Relaxed structures: P63/mmc C(0001) on P41212 SiO2(101)

8 cells of C(0001) on 1 of SiO2(101), with [11-20] along [010]; the film is strained by +0.9% and −0.6% in the plane and +0.2% along its normal. The learned potential PET-MAD placed the film on the substrate, for up to three pairs of terminations. DFT then relaxed up to 6 Å on each side of the interface, with the rest of the substrate held and the rest of the film rigid, and the same atoms of each slab alone.

The interface (C64O40Si20), relaxed in r2SCAN+rVV10:
124
Lattice="4.9536 0 0 0 8.4577 0 0 0 48" pbc="T T F"
O 3.907 5.023 7.371
O 3.921 7.579 8.524
Si 4.208 5.911 8.586
O 0.823 5.942 9.126
O 2.117 0.856 9.336
O 4.556 1.629 9.336
Si 1.109 2.041 9.443
Si 3.637 0.254 9.572
O 1.571 3.469 9.789
O 3.326 5.465 9.948
Si 1.78 5.123 10.08
O 3.789 8.297 11.114
O 1.321 5.317 11.606
Si 3.987 0.318 12.652
O 3.653 1.9 12.654
O 0.569 0.077 13.084
Si 0.964 4.868 13.094
O 4.385 4.381 13.188
O 1.908 3.646 13.56
Si 3.441 3.158 13.654
O 3.046 7.95 13.664
O 1.174 6.131 14.073
Si 1.513 7.708 14.098
O 3.779 2.687 15.159
O 1.302 8.242 15.604
Si 3.989 3.22 16.665
O 3.651 4.797 16.69
O 0.569 2.978 17.099
Si 0.964 7.77 17.109
O 4.385 7.282 17.203
O 1.908 6.547 17.576
O 3.046 2.393 17.679
Si 3.441 6.06 17.669
O 1.174 0.575 18.089
Si 1.513 2.152 18.113
O 3.779 5.588 19.174
O 1.302 2.685 19.619
Si 3.989 6.121 20.68
O 3.651 7.698 20.705
Si 0.964 2.213 21.124
O 0.569 5.88 21.114
O 4.385 1.726 21.218
O 1.908 0.991 21.591
Si 3.441 0.503 21.684
O 3.046 5.295 21.695
O 1.168 3.473 22.107
Si 1.51 5.049 22.142
O 3.825 0.072 23.161
O 1.315 5.459 23.698
O 1.044 8.251 24.516
Si 4.474 0.271 24.621
O 4.292 1.919 24.938
Si 1.363 5.116 25.277
Si 3.858 3.283 25.523
O 2.393 3.827 25.467
O 3.533 7.922 25.615
O 4.895 4.43 25.734
Si 1.914 8.012 25.942
O 1.646 6.363 26.199
O 1.46 0.671 26.9
C 3.918 1.729 29.45
C 1.439 3.143 29.413
C 3.917 3.143 29.378
C 0.202 3.85 29.381
C 2.677 3.85 29.381
C 0.201 5.262 29.4
C 2.678 5.263 29.398
C 1.439 5.965 29.433
C 3.916 5.966 29.417
C 0.203 1.03 29.492
C 2.679 1.032 29.494
C 1.44 1.733 29.477
C 1.44 7.376 29.487
C 3.917 7.378 29.469
C 0.202 8.078 29.496
C 2.679 8.079 29.499
C 1.413 0.051 32.828
C 3.889 0.051 32.828
C 1.412 1.462 32.826
C 3.889 1.463 32.825
C 0.174 2.165 32.819
C 2.65 2.166 32.819
C 0.174 3.577 32.809
C 2.651 3.577 32.809
C 1.412 4.28 32.807
C 3.889 4.28 32.806
C 1.412 5.692 32.812
C 3.889 5.692 32.812
C 0.173 6.395 32.817
C 2.65 6.395 32.817
C 0.174 7.806 32.826
C 2.651 7.806 32.826
C 0.174 0.986 36.19
C 2.65 0.986 36.19
C 1.412 1.688 36.19
C 3.889 1.688 36.19
C 1.412 3.1 36.19
C 3.889 3.1 36.19
C 0.173 3.803 36.19
C 2.65 3.803 36.19
C 0.174 5.215 36.19
C 2.65 5.215 36.19
C 1.412 5.917 36.19
C 3.889 5.917 36.19
C 1.412 7.329 36.19
C 3.889 7.329 36.19
C 0.173 8.031 36.19
C 2.65 8.031 36.19
C 1.389 0.23 39.696
C 3.866 0.23 39.696
C 1.389 1.641 39.696
C 3.866 1.641 39.696
C 0.151 2.344 39.696
C 2.628 2.344 39.696
C 0.151 3.756 39.696
C 2.628 3.756 39.696
C 1.389 4.458 39.696
C 3.866 4.458 39.696
C 1.389 5.87 39.696
C 3.866 5.87 39.696
C 0.151 6.573 39.696
C 2.628 6.573 39.696
C 0.151 7.985 39.696
C 2.628 7.985 39.696

The strained slab of P63/mmc C(0001) alone (C64), relaxed in r2SCAN+rVV10:
64
Lattice="4.9536 0 0 0 8.4577 0 0 0 24" pbc="T T F"
C 0.163 0.971 6.757
C 2.639 0.971 6.758
C 1.401 1.673 6.758
C 3.878 1.673 6.757
C 1.401 3.085 6.758
C 3.878 3.085 6.758
C 0.163 3.787 6.758
C 2.639 3.787 6.758
C 0.162 5.2 6.758
C 2.639 5.199 6.758
C 1.401 5.902 6.758
C 3.878 5.902 6.758
C 1.401 7.314 6.757
C 3.878 7.314 6.758
C 0.162 8.016 6.758
C 2.639 8.016 6.759
C 1.428 0.247 10.261
C 3.905 0.247 10.261
C 1.428 1.659 10.26
C 3.905 1.659 10.26
C 0.19 2.361 10.261
C 2.667 2.361 10.26
C 0.19 3.773 10.26
C 2.667 3.773 10.261
C 1.428 4.476 10.26
C 3.905 4.476 10.261
C 1.428 5.888 10.26
C 3.905 5.888 10.261
C 0.19 6.591 10.261
C 2.666 6.59 10.26
C 0.19 8.003 10.261
C 2.667 8.003 10.26
C 0.218 0.99 13.736
C 2.695 0.99 13.736
C 1.456 1.692 13.736
C 3.933 1.692 13.736
C 1.456 3.104 13.736
C 3.933 3.104 13.736
C 0.218 3.807 13.736
C 2.694 3.807 13.736
C 0.218 5.218 13.736
C 2.695 5.218 13.736
C 1.456 5.921 13.736
C 3.933 5.921 13.736
C 1.456 7.333 13.736
C 3.933 7.333 13.736
C 0.218 8.035 13.736
C 2.694 8.035 13.736
C 1.433 0.233 17.242
C 3.91 0.233 17.242
C 1.433 1.645 17.243
C 3.91 1.645 17.243
C 0.195 2.348 17.242
C 2.672 2.348 17.242
C 0.195 3.76 17.243
C 2.672 3.76 17.243
C 1.433 4.462 17.242
C 3.91 4.462 17.242
C 1.433 5.874 17.243
C 3.91 5.874 17.243
C 0.195 6.577 17.242
C 2.672 6.577 17.242
C 0.195 7.989 17.243
C 2.672 7.989 17.243
